Relaxed structures from a DFT study of Co(tmeda)Cl adsorbed on Co/Si-terminated CoSi(100) precovered with 15.4 Si per nm²

They can include metastable forms and reference structures, such as a clean host or a free molecule. Learned potentials proposed many of the starting structures, and made any amorphous part.

A slab (C6ClCo65H16N2Si88), relaxed in rev-vdW-DF2 with the first 64 atoms held:
178
Lattice="12.4992 0 0 0 12.4992 0 0 0 27.5" pbc="T T F"
Co 0 2.219 6
Co 6.25 2.219 6
Co 3.125 5.344 6
Co 9.374 5.344 6
Co 0 8.469 6
Co 6.25 8.469 6
Co 3.125 11.594 6
Co 9.374 11.594 6
Si 0.983 0 6.055
Si 7.232 0 6.055
Si 4.107 3.125 6.055
Si 10.357 3.125 6.055
Si 0.983 6.25 6.055
Si 7.232 6.25 6.055
Si 4.107 9.374 6.055
Si 10.357 9.374 6.055
Si 4.687 0.58 6.874
Si 10.937 0.58 6.874
Co 2.468 1.562 6.929
Co 8.718 1.562 6.929
Si 1.562 3.704 6.874
Si 7.812 3.704 6.874
Co 5.593 4.687 6.929
Co 11.842 4.687 6.929
Si 4.687 6.829 6.874
Si 10.937 6.829 6.874
Co 2.468 7.812 6.929
Co 8.718 7.812 6.929
Si 1.562 9.954 6.874
Si 7.812 9.954 6.874
Co 5.593 10.937 6.929
Co 11.842 10.937 6.929
Co 4.687 2.468 8.21
Co 10.937 2.468 8.21
Co 1.562 5.593 8.21
Co 7.812 5.593 8.21
Co 4.687 8.718 8.21
Co 10.937 8.718 8.21
Co 1.562 11.842 8.21
Co 7.812 11.842 8.21
Si 0.58 1.562 8.264
Si 6.829 1.562 8.264
Si 3.704 4.687 8.264
Si 9.954 4.687 8.264
Si 0.58 7.812 8.264
Si 6.829 7.812 8.264
Si 3.704 10.937 8.264
Si 9.954 10.937 8.264
Co 5.344 0 9.138
Co 11.594 0 9.138
Si 3.125 0.983 9.084
Si 9.374 0.983 9.084
Co 2.219 3.125 9.138
Co 8.469 3.125 9.138
Si 0 4.107 9.084
Si 6.25 4.107 9.084
Co 5.344 6.25 9.138
Co 11.594 6.25 9.138
Si 3.125 7.232 9.084
Si 9.374 7.232 9.084
Co 2.219 9.374 9.138
Co 8.469 9.374 9.138
Si 0 10.357 9.084
Si 6.25 10.357 9.084
Co 0.003 2.221 10.435
Co 6.258 2.236 10.412
Co 3.122 5.346 10.448
Co 9.372 5.332 10.446
Co 6.243 8.439 10.42
Co 0.003 8.46 10.438
Co 3.139 11.581 10.42
Co 9.386 11.585 10.421
Si 0.982 0.011 10.463
Si 7.24 0.007 10.46
Si 10.361 3.131 10.499
Si 4.111 3.151 10.49
Si 0.981 6.249 10.508
Si 7.228 6.228 10.499
Si 4.118 9.374 10.47
Si 10.365 9.377 10.487
Si 4.71 0.573 11.278
Si 10.957 0.584 11.284
Co 8.734 1.543 11.296
Co 2.458 1.552 11.299
Si 1.573 3.715 11.302
Si 7.814 3.705 11.293
Si 4.677 6.829 11.316
Si 10.943 6.83 11.306
Co 8.743 7.785 11.307
Si 1.559 9.961 11.282
Si 7.809 9.95 11.251
Co 5.623 10.934 11.314
Co 5.592 4.718 11.418
Co 11.841 4.712 11.382
Co 2.47 7.839 11.352
Co 11.835 10.954 11.38
Co 4.715 2.452 12.584
Co 1.607 11.822 12.607
Co 7.83 11.854 12.621
Si 6.824 1.561 12.736
Co 10.962 2.436 12.671
Co 1.561 5.603 12.738
Co 7.793 5.554 12.744
Si 6.824 7.746 12.705
Co 4.709 8.7 12.667
Co 10.985 8.683 12.693
Si 3.779 10.896 12.711
Si 0.598 1.494 12.846
Si 3.718 4.664 12.82
Si 9.97 4.676 12.789
Si 0.604 7.802 12.766
Si 9.95 10.899 12.764
Si 9.416 0.848 13.399
Si 3.195 0.901 13.365
Co 8.5 3.002 13.435
Si 0.048 3.951 13.446
Co 8.426 9.303 13.389
Co 2.269 2.99 13.475
Si 3.097 7.249 13.467
Si 9.343 7.187 13.459
Si 0.004 10.319 13.495
Si 6.311 10.295 13.453
Si 6.296 3.989 13.565
Co 5.368 12.414 13.555
Co 5.222 6.249 13.741
Co 11.527 6.225 13.749
Co 2.198 9.463 13.657
Co 11.547 12.441 13.738
Si 2.192 11.541 14.85
Si 5.384 8.573 14.987
Si 7.568 12.494 14.959
Si 10.064 3.003 15.099
Si 7.948 5.959 15.122
Si 11.423 8.228 15.063
Si 1.178 5.395 15.159
Si 9.577 9.682 15.322
Si 3.527 2.49 15.381
Si 7.728 8.316 15.448
Si 4.137 0.158 15.54
Si 7.676 2.297 15.487
Si 10.227 5.271 15.527
Si 11.82 1.51 15.6
Si 1.221 3.043 15.601
Si 3.521 6.054 15.551
Si 10.017 11.999 15.611
Si 3.077 8.438 15.67
Si 0.907 9.332 15.687
Si 5.645 3.514 15.809
Si 5.876 11.097 15.823
Si 0.086 11.606 15.878
Si 5.821 5.809 16.285
Si 11.981 6.432 16.496
Co 11.274 0.154 17.319
H 1.893 1.146 17.648
H 10.73 9.416 17.799
H 8.731 10.605 17.949
Cl 9.704 1.722 18.05
H 1.807 11.924 18.128
C 1.654 0.459 18.47
H 0.262 2.726 18.467
H 12.224 9.946 18.593
C 11.134 9.899 18.699
N 10.547 11.248 18.83
N 0.249 0.653 18.885
C 9.075 11.099 18.869
H 8.609 12.088 18.943
H 2.342 0.665 19.313
C 0.104 2.059 19.326
H 10.874 9.273 19.576
H 11.593 2.235 19.709
H 8.777 10.472 19.732
H 0.56 11.324 19.878
C 12.462 12.235 20.02
H 0.855 2.288 20.106
C 10.992 11.89 20.09
H 10.386 0.298 20.223
H 0.296 0.191 20.972
H 10.802 11.216 20.95

A slab (C6ClCo65H16N2Si88), relaxed in rev-vdW-DF2 with the first 64 atoms held:
178
Lattice="12.4992 0 0 0 12.4992 0 0 0 27.5" pbc="T T F"
Co 0 2.219 6
Co 6.25 2.219 6
Co 3.125 5.344 6
Co 9.374 5.344 6
Co 0 8.469 6
Co 6.25 8.469 6
Co 3.125 11.594 6
Co 9.374 11.594 6
Si 0.983 0 6.055
Si 7.232 0 6.055
Si 4.107 3.125 6.055
Si 10.357 3.125 6.055
Si 0.983 6.25 6.055
Si 7.232 6.25 6.055
Si 4.107 9.374 6.055
Si 10.357 9.374 6.055
Si 4.687 0.58 6.874
Si 10.937 0.58 6.874
Co 2.468 1.562 6.929
Co 8.718 1.562 6.929
Si 1.562 3.704 6.874
Si 7.812 3.704 6.874
Co 5.593 4.687 6.929
Co 11.842 4.687 6.929
Si 4.687 6.829 6.874
Si 10.937 6.829 6.874
Co 2.468 7.812 6.929
Co 8.718 7.812 6.929
Si 1.562 9.954 6.874
Si 7.812 9.954 6.874
Co 5.593 10.937 6.929
Co 11.842 10.937 6.929
Co 4.687 2.468 8.21
Co 10.937 2.468 8.21
Co 1.562 5.593 8.21
Co 7.812 5.593 8.21
Co 4.687 8.718 8.21
Co 10.937 8.718 8.21
Co 1.562 11.842 8.21
Co 7.812 11.842 8.21
Si 0.58 1.562 8.264
Si 6.829 1.562 8.264
Si 3.704 4.687 8.264
Si 9.954 4.687 8.264
Si 0.58 7.812 8.264
Si 6.829 7.812 8.264
Si 3.704 10.937 8.264
Si 9.954 10.937 8.264
Co 5.344 0 9.138
Co 11.594 0 9.138
Si 3.125 0.983 9.084
Si 9.374 0.983 9.084
Co 2.219 3.125 9.138
Co 8.469 3.125 9.138
Si 0 4.107 9.084
Si 6.25 4.107 9.084
Co 5.344 6.25 9.138
Co 11.594 6.25 9.138
Si 3.125 7.232 9.084
Si 9.374 7.232 9.084
Co 2.219 9.374 9.138
Co 8.469 9.374 9.138
Si 0 10.357 9.084
Si 6.25 10.357 9.084
Co 0.002 2.206 10.426
Co 6.258 2.228 10.434
Co 3.127 5.34 10.429
Co 9.378 5.329 10.449
Co 6.251 8.457 10.42
Co 12.496 8.454 10.427
Co 3.124 11.583 10.425
Co 9.377 11.595 10.434
Si 7.239 0.017 10.483
Si 10.355 3.126 10.503
Si 4.125 3.151 10.495
Si 0.98 6.246 10.474
Si 7.235 6.232 10.496
Si 4.116 9.387 10.466
Si 10.359 9.373 10.485
Si 0.979 12.489 10.459
Si 4.712 0.587 11.291
Si 10.94 0.568 11.299
Co 2.495 1.556 11.276
Si 1.572 3.704 11.275
Si 7.815 3.711 11.328
Si 4.682 6.831 11.29
Si 10.947 6.804 11.305
Co 2.478 7.822 11.31
Co 8.739 7.799 11.309
Si 1.561 9.941 11.281
Si 7.812 9.971 11.269
Co 5.606 10.95 11.323
Co 8.726 1.562 11.352
Co 5.606 4.716 11.4
Co 11.838 4.682 11.398
Co 11.828 10.931 11.372
Co 4.709 8.711 12.63
Co 1.565 11.796 12.638
Si 0.632 1.491 12.69
Co 10.996 2.403 12.679
Co 4.707 2.489 12.657
Co 1.556 5.582 12.656
Co 7.814 5.589 12.738
Si 0.607 7.77 12.716
Si 6.833 7.771 12.701
Co 10.987 8.653 12.678
Si 3.727 10.875 12.738
Co 7.828 11.89 12.676
Si 6.798 1.575 12.781
Si 9.968 4.638 12.834
Si 3.72 4.685 12.792
Si 9.952 10.918 12.789
Si 3.149 0.861 13.328
Si 3.077 7.176 13.429
Si 9.38 7.208 13.428
Co 8.436 9.325 13.425
Si 6.294 10.321 13.43
Si 9.412 0.907 13.502
Co 2.269 2.999 13.453
Co 8.467 3.02 13.548
Si 0.087 3.959 13.484
Si 0.016 10.239 13.466
Si 6.269 4.023 13.603
Co 2.194 9.311 13.572
Co 5.273 12.416 13.59
Co 11.576 6.168 13.72
Co 5.172 6.33 13.668
Co 11.601 12.411 13.662
Si 7.397 0.023 14.944
Si 5.377 8.627 14.945
Si 11.708 2.084 14.989
Si 1.331 5.531 15.038
Si 1.695 11.645 14.984
Si 11.493 8.469 15.073
Si 8.161 6.053 15.16
Si 3.55 2.398 15.261
Si 9.551 9.747 15.415
Si 3.856 0.032 15.543
Si 7.437 2.313 15.532
Si 10.338 5.276 15.522
Si 7.709 8.37 15.468
Si 10.158 12.027 15.513
Si 9.66 3.033 15.6
Si 1.267 3.235 15.635
Si 6.001 5.375 15.58
Si 3.119 8.365 15.631
Si 3.628 6.017 15.681
Si 1.099 9.504 15.77
Si 5.719 11.099 15.782
Si 12.355 0.155 16.156
Si 12.105 6.572 16.329
Si 5.404 3.154 16.541
Co 4.858 5.159 17.402
H 8.072 4.917 17.802
H 1.805 6.157 18.02
H 7.234 7.081 18.006
H 2.237 3.81 18.244
Cl 5.413 1.781 18.285
H 2.937 7.365 18.679
H 7.418 3.586 18.8
C 7.596 4.667 18.76
H 5.671 7.432 18.768
N 6.311 5.391 18.877
C 2.46 6.393 18.868
C 6.595 6.847 18.868
N 3.485 5.338 19.016
C 2.787 4.037 19.168
H 3.51 3.232 19.343
H 8.276 4.96 19.583
H 1.84 6.46 19.783
H 7.119 7.146 19.796
H 2.074 4.091 20.014
H 5.567 3.884 20.12
C 5.648 4.98 20.14
C 4.284 5.625 20.239
H 4.383 6.716 20.331
H 6.271 5.266 21.011
H 3.75 5.271 21.139

A slab (C6ClCo65H16N2Si88), relaxed in rev-vdW-DF2 with the first 64 atoms held:
178
Lattice="12.4992 0 0 0 12.4992 0 0 0 27.5" pbc="T T F"
Co 0 2.219 6
Co 6.25 2.219 6
Co 3.125 5.344 6
Co 9.374 5.344 6
Co 0 8.469 6
Co 6.25 8.469 6
Co 3.125 11.594 6
Co 9.374 11.594 6
Si 0.983 0 6.055
Si 7.232 0 6.055
Si 4.107 3.125 6.055
Si 10.357 3.125 6.055
Si 0.983 6.25 6.055
Si 7.232 6.25 6.055
Si 4.107 9.374 6.055
Si 10.357 9.374 6.055
Si 4.687 0.58 6.874
Si 10.937 0.58 6.874
Co 2.468 1.562 6.929
Co 8.718 1.562 6.929
Si 1.562 3.704 6.874
Si 7.812 3.704 6.874
Co 5.593 4.687 6.929
Co 11.842 4.687 6.929
Si 4.687 6.829 6.874
Si 10.937 6.829 6.874
Co 2.468 7.812 6.929
Co 8.718 7.812 6.929
Si 1.562 9.954 6.874
Si 7.812 9.954 6.874
Co 5.593 10.937 6.929
Co 11.842 10.937 6.929
Co 4.687 2.468 8.21
Co 10.937 2.468 8.21
Co 1.562 5.593 8.21
Co 7.812 5.593 8.21
Co 4.687 8.718 8.21
Co 10.937 8.718 8.21
Co 1.562 11.842 8.21
Co 7.812 11.842 8.21
Si 0.58 1.562 8.264
Si 6.829 1.562 8.264
Si 3.704 4.687 8.264
Si 9.954 4.687 8.264
Si 0.58 7.812 8.264
Si 6.829 7.812 8.264
Si 3.704 10.937 8.264
Si 9.954 10.937 8.264
Co 5.344 0 9.138
Co 11.594 0 9.138
Si 3.125 0.983 9.084
Si 9.374 0.983 9.084
Co 2.219 3.125 9.138
Co 8.469 3.125 9.138
Si 0 4.107 9.084
Si 6.25 4.107 9.084
Co 5.344 6.25 9.138
Co 11.594 6.25 9.138
Si 3.125 7.232 9.084
Si 9.374 7.232 9.084
Co 2.219 9.374 9.138
Co 8.469 9.374 9.138
Si 0 10.357 9.084
Si 6.25 10.357 9.084
Co 0.008 2.207 10.431
Co 6.239 2.193 10.418
Co 3.131 5.34 10.434
Co 9.385 5.333 10.417
Co 0.008 8.47 10.431
Co 6.254 8.479 10.423
Co 3.121 11.589 10.445
Co 9.368 11.578 10.444
Si 0.984 -0.001 10.498
Si 4.111 3.133 10.471
Si 10.367 3.124 10.47
Si 0.984 6.263 10.467
Si 7.238 6.26 10.466
Si 4.116 9.393 10.506
Si 10.361 9.377 10.488
Si 7.228 12.477 10.49
Si 4.669 0.578 11.311
Si 10.943 0.571 11.289
Co 8.736 1.54 11.298
Co 2.469 1.588 11.347
Si 1.556 3.71 11.295
Si 7.808 3.698 11.251
Co 5.615 4.687 11.311
Si 4.718 6.834 11.298
Si 10.958 6.82 11.284
Co 2.47 7.81 11.318
Co 8.724 7.796 11.31
Si 7.814 9.946 11.309
Si 1.576 9.961 11.304
Co 11.845 4.686 11.36
Co 5.602 10.963 11.399
Co 11.845 10.96 11.369
Co 1.58 5.575 12.638
Co 7.84 5.587 12.616
Co 10.952 8.685 12.638
Si 6.82 1.503 12.691
Si 0.604 1.552 12.746
Co 10.975 2.414 12.653
Co 4.701 2.457 12.655
Si 9.953 4.627 12.74
Si 3.761 4.65 12.733
Co 4.731 8.726 12.652
Co 1.553 11.838 12.735
Co 7.8 11.82 12.74
Si 0.596 7.757 12.839
Si 6.843 7.804 12.797
Si 3.716 10.924 12.804
Si 9.96 10.911 12.763
Si 9.348 0.938 13.434
Co 8.422 3.04 13.411
Si 6.307 4.051 13.43
Si 9.428 7.089 13.404
Si 3.193 7.154 13.381
Si 0.013 10.204 13.44
Si 3.074 1.003 13.481
Si 12.474 4.047 13.515
Co 8.519 9.241 13.481
Co 2.249 9.26 13.512
Co 5.362 6.155 13.566
Co 11.552 6.177 13.616
Si 6.293 10.309 13.562
Co 5.195 0.04 13.697
Co 2.173 3.208 13.68
Co 11.518 12.469 13.714
Si 2.032 5.309 14.867
Si 11.438 2.002 14.998
Si 5.362 2.367 14.96
Si 7.674 6.153 14.954
Si 10.134 9.164 15.112
Si 1.363 11.564 15.106
Si 8.059 12.171 15.144
Si 9.565 3.367 15.356
Si 7.697 2.024 15.461
Si 10.322 5.599 15.531
Si 4.065 6.273 15.523
Si 3.434 8.586 15.468
Si 10.331 11.455 15.496
Si 11.909 7.571 15.55
Si 7.817 8.411 15.594
Si 1.189 9.234 15.642
Si 3.609 12.369 15.595
Si 3.067 2.199 15.697
Si 5.643 9.386 15.661
Si 0.889 3.088 15.779
Si 5.902 4.836 15.794
Si 5.843 11.676 15.882
Si 12.133 0.172 16.36
Si 0.549 5.286 16.717
Co 11.288 6.395 17.34
H 11.539 9.652 17.736
H 8.605 4.698 17.813
H 10.496 3.311 17.932
H 9.88 9.125 18.141
Cl 1.98 5.138 18.363
H 0.938 8.393 18.436
H 8.569 6.323 18.527
C 10.908 9.214 18.521
C 8.901 5.289 18.69
N 10.373 5.218 18.847
C 10.775 3.795 18.878
N 11.433 7.883 18.889
H 11.862 3.72 19.011
C 0.349 8.052 19.299
H 10.923 9.891 19.398
H 8.394 4.874 19.583
H 0.77 7.102 19.641
H 10.265 3.268 19.708
H 9.587 7.624 19.86
C 10.64 7.355 20.029
C 10.795 5.854 20.12
H 0.417 8.807 20.107
H 11.848 5.584 20.288
H 10.204 5.454 20.967
H 10.953 7.839 20.974

A slab (C6ClCo65H16N2Si88, net moment 0.9 μB), relaxed in rev-vdW-DF2 with the first 64 atoms held:
178
Lattice="12.4992 0 0 0 12.4992 0 0 0 27.5" pbc="T T F"
Co 0 2.219 6
Co 6.25 2.219 6
Co 3.125 5.344 6
Co 9.374 5.344 6
Co 0 8.469 6
Co 6.25 8.469 6
Co 3.125 11.594 6
Co 9.374 11.594 6
Si 0.983 0 6.055
Si 7.232 0 6.055
Si 4.107 3.125 6.055
Si 10.357 3.125 6.055
Si 0.983 6.25 6.055
Si 7.232 6.25 6.055
Si 4.107 9.374 6.055
Si 10.357 9.374 6.055
Si 4.687 0.58 6.874
Si 10.937 0.58 6.874
Co 2.468 1.562 6.929
Co 8.718 1.562 6.929
Si 1.562 3.704 6.874
Si 7.812 3.704 6.874
Co 5.593 4.687 6.929
Co 11.842 4.687 6.929
Si 4.687 6.829 6.874
Si 10.937 6.829 6.874
Co 2.468 7.812 6.929
Co 8.718 7.812 6.929
Si 1.562 9.954 6.874
Si 7.812 9.954 6.874
Co 5.593 10.937 6.929
Co 11.842 10.937 6.929
Co 4.687 2.468 8.21
Co 10.937 2.468 8.21
Co 1.562 5.593 8.21
Co 7.812 5.593 8.21
Co 4.687 8.718 8.21
Co 10.937 8.718 8.21
Co 1.562 11.842 8.21
Co 7.812 11.842 8.21
Si 0.58 1.562 8.264
Si 6.829 1.562 8.264
Si 3.704 4.687 8.264
Si 9.954 4.687 8.264
Si 0.58 7.812 8.264
Si 6.829 7.812 8.264
Si 3.704 10.937 8.264
Si 9.954 10.937 8.264
Co 5.344 0 9.138
Co 11.594 0 9.138
Si 3.125 0.983 9.084
Si 9.374 0.983 9.084
Co 2.219 3.125 9.138
Co 8.469 3.125 9.138
Si 0 4.107 9.084
Si 6.25 4.107 9.084
Co 5.344 6.25 9.138
Co 11.594 6.25 9.138
Si 3.125 7.232 9.084
Si 9.374 7.232 9.084
Co 2.219 9.374 9.138
Co 8.469 9.374 9.138
Si 0 10.357 9.084
Si 6.25 10.357 9.084
Co 6.25 2.219 10.424
Co 12.492 2.208 10.42
Co 3.135 5.343 10.423
Co 9.374 5.34 10.443
Co 0.001 8.46 10.422
Co 6.259 8.467 10.426
Co 3.131 11.583 10.426
Co 9.372 11.592 10.448
Si 7.229 -0.001 10.492
Si 4.114 3.137 10.485
Si 10.356 3.129 10.498
Si 0.982 6.247 10.468
Si 7.235 6.251 10.496
Si 4.12 9.388 10.488
Si 10.359 9.378 10.495
Si 0.981 12.49 10.467
Si 4.694 0.574 11.297
Si 10.949 0.579 11.3
Co 2.48 1.548 11.279
Co 8.72 1.558 11.331
Si 1.557 3.71 11.258
Si 7.809 3.716 11.291
Si 4.712 6.819 11.296
Si 10.952 6.821 11.304
Co 2.49 7.804 11.291
Co 8.732 7.803 11.331
Si 1.57 9.956 11.274
Si 7.818 9.959 11.299
Co 5.601 4.702 11.369
Co 11.831 4.688 11.383
Co 11.831 10.946 11.376
Co 5.601 10.95 11.373
Co 4.696 2.458 12.634
Co 1.592 5.594 12.635
Co 4.718 8.678 12.623
Co 1.568 11.838 12.648
Si 0.619 1.529 12.704
Co 10.997 2.427 12.697
Co 7.803 5.606 12.713
Si 0.629 7.777 12.709
Co 11.011 8.677 12.682
Co 7.796 11.86 12.715
Si 6.789 1.534 12.765
Si 3.733 4.66 12.776
Si 9.964 4.666 12.808
Si 6.819 7.774 12.791
Si 3.728 10.911 12.797
Si 9.963 10.915 12.806
Si 3.138 0.876 13.385
Si 9.418 0.925 13.426
Co 2.23 3.054 13.408
Si 3.158 7.158 13.379
Si 9.427 7.179 13.442
Co 8.459 3.049 13.464
Si 0.081 4.018 13.479
Si 6.294 3.972 13.504
Co 2.237 9.294 13.467
Co 8.487 9.287 13.47
Si 0.065 10.264 13.457
Si 6.287 10.265 13.498
Co 11.601 6.205 13.702
Co 5.241 12.443 13.666
Co 11.587 12.454 13.727
Co 5.297 6.078 13.759
Si 7.623 0.04 14.997
Si 1.339 5.638 15.046
Si 7.593 6.214 15.014
Si 1.362 11.953 15.038
Si 11.632 2.317 15.088
Si 3.541 2.558 15.149
Si 11.601 8.579 15.08
Si 9.605 3.435 15.443
Si 3.309 8.622 15.414
Si 7.558 2.349 15.484
Si 10.105 5.726 15.464
Si 7.611 8.485 15.51
Si 9.577 9.683 15.481
Si 10.095 11.971 15.495
Si 1.296 3.357 15.626
Si 3.657 6.297 15.602
Si 5.49 9.461 15.596
Si 1.228 9.675 15.645
Si 3.565 0.286 15.801
Si 5.713 11.724 16.002
Si 5.512 3.311 16.151
Si 12.079 0.409 16.338
Si 12.1 6.666 16.319
Si 5.758 5.612 16.374
Co 4.614 12.465 17.766
Cl 5.198 2.367 18.147
H 1.544 11.703 18.081
H 7.806 12.151 18.224
H 6.732 10.105 18.383
H 2.041 1.496 18.599
H 2.61 10.388 18.642
C 2.129 11.333 18.932
H 7.261 1.064 19.166
H 5.162 9.9 19.181
C 7.335 12.47 19.165
C 6.136 10.4 19.256
N 5.983 11.873 19.258
N 3.156 12.337 19.295
C 2.479 1.132 19.538
H 1.442 11.149 19.782
H 3.202 1.876 19.893
H 7.962 12.137 20.014
H 6.652 10.061 20.175
H 1.679 1.007 20.293
H 5.387 0.935 20.522
C 3.871 11.888 20.524
C 5.32 12.336 20.502
H 3.818 10.791 20.568
H 5.851 11.949 21.395
H 3.363 12.268 21.429

A slab (Co64Si88), relaxed in rev-vdW-DF2 with the first 64 atoms held:
152
Lattice="12.4992 0 0 0 12.4992 0 0 0 27.5" pbc="T T F"
Co 0 2.219 6
Co 6.25 2.219 6
Co 3.125 5.344 6
Co 9.374 5.344 6
Co 0 8.469 6
Co 6.25 8.469 6
Co 3.125 11.594 6
Co 9.374 11.594 6
Si 0.983 0 6.055
Si 7.232 0 6.055
Si 4.107 3.125 6.055
Si 10.357 3.125 6.055
Si 0.983 6.25 6.055
Si 7.232 6.25 6.055
Si 4.107 9.374 6.055
Si 10.357 9.374 6.055
Si 4.687 0.58 6.874
Si 10.937 0.58 6.874
Co 2.468 1.562 6.929
Co 8.718 1.562 6.929
Si 1.562 3.704 6.874
Si 7.812 3.704 6.874
Co 5.593 4.687 6.929
Co 11.842 4.687 6.929
Si 4.687 6.829 6.874
Si 10.937 6.829 6.874
Co 2.468 7.812 6.929
Co 8.718 7.812 6.929
Si 1.562 9.954 6.874
Si 7.812 9.954 6.874
Co 5.593 10.937 6.929
Co 11.842 10.937 6.929
Co 4.687 2.468 8.21
Co 10.937 2.468 8.21
Co 1.562 5.593 8.21
Co 7.812 5.593 8.21
Co 4.687 8.718 8.21
Co 10.937 8.718 8.21
Co 1.562 11.842 8.21
Co 7.812 11.842 8.21
Si 0.58 1.562 8.264
Si 6.829 1.562 8.264
Si 3.704 4.687 8.264
Si 9.954 4.687 8.264
Si 0.58 7.812 8.264
Si 6.829 7.812 8.264
Si 3.704 10.937 8.264
Si 9.954 10.937 8.264
Co 5.344 0 9.138
Co 11.594 0 9.138
Si 3.125 0.983 9.084
Si 9.374 0.983 9.084
Co 2.219 3.125 9.138
Co 8.469 3.125 9.138
Si 0 4.107 9.084
Si 6.25 4.107 9.084
Co 5.344 6.25 9.138
Co 11.594 6.25 9.138
Si 3.125 7.232 9.084
Si 9.374 7.232 9.084
Co 2.219 9.374 9.138
Co 8.469 9.374 9.138
Si 0 10.357 9.084
Si 6.25 10.357 9.084
Co 6.266 2.231 10.415
Co 12.494 2.213 10.421
Co 3.134 5.349 10.435
Co 9.368 5.332 10.446
Co 6.247 8.453 10.434
Co 12.498 8.455 10.429
Co 3.122 11.58 10.42
Co 9.38 11.589 10.434
Si 7.24 0.01 10.478
Si 10.356 3.123 10.498
Si 4.119 3.153 10.471
Si 0.982 6.25 10.48
Si 7.229 6.239 10.501
Si 4.118 9.38 10.489
Si 10.358 9.37 10.491
Si 0.977 12.49 10.461
Si 4.698 0.572 11.277
Si 10.945 0.568 11.301
Co 2.471 1.557 11.269
Co 8.73 1.552 11.336
Si 1.567 3.712 11.274
Si 7.822 3.706 11.307
Si 4.702 6.835 11.322
Si 10.943 6.808 11.308
Co 2.498 7.817 11.315
Co 8.731 7.794 11.322
Si 1.564 9.95 11.282
Si 7.818 9.961 11.275
Co 5.605 10.949 11.33
Co 5.598 4.713 11.391
Co 11.831 4.686 11.389
Co 11.83 10.935 11.369
Co 4.702 2.452 12.562
Co 1.569 11.829 12.643
Si 0.625 1.514 12.699
Co 10.999 2.407 12.685
Co 1.574 5.595 12.657
Co 7.785 5.58 12.735
Si 0.612 7.772 12.721
Co 4.728 8.722 12.7
Co 10.987 8.654 12.685
Si 3.721 10.908 12.749
Co 7.83 11.881 12.673
Si 6.801 1.567 12.76
Si 9.953 4.637 12.81
Si 3.722 4.661 12.798
Si 6.828 7.766 12.766
Si 9.961 10.912 12.794
Si 3.147 0.917 13.342
Si 3.13 7.194 13.415
Si 9.389 7.17 13.445
Co 8.457 9.302 13.436
Si 6.31 10.341 13.428
Si 9.419 0.908 13.481
Co 2.244 3.025 13.454
Co 8.481 3.01 13.498
Si 0.072 3.988 13.467
Si 6.282 3.977 13.525
Co 2.192 9.325 13.523
Si 0.032 10.25 13.456
Co 5.256 12.455 13.605
Co 5.248 6.182 13.719
Co 11.561 6.165 13.708
Co 11.607 12.419 13.681
Si 7.412 0.051 14.922
Si 11.662 2.196 15.042
Si 1.544 11.821 15.008
Si 1.304 5.588 15.062
Si 7.715 6.125 15.072
Si 11.505 8.555 15.085
Si 5.346 8.997 15.152
Si 3.43 2.48 15.369
Si 9.637 3.264 15.503
Si 10.116 5.561 15.481
Si 7.617 8.426 15.472
Si 9.514 9.735 15.453
Si 10.121 12.015 15.487
Si 3.775 0.145 15.574
Si 7.536 2.298 15.566
Si 3.631 6.17 15.572
Si 3.102 8.474 15.559
Si 1.228 3.321 15.651
Si 5.523 3.511 15.732
Si 1.111 9.623 15.722
Si 5.659 11.296 15.829
Si 12.226 0.279 16.245
Si 12.052 6.63 16.304
Si 5.793 5.708 16.475
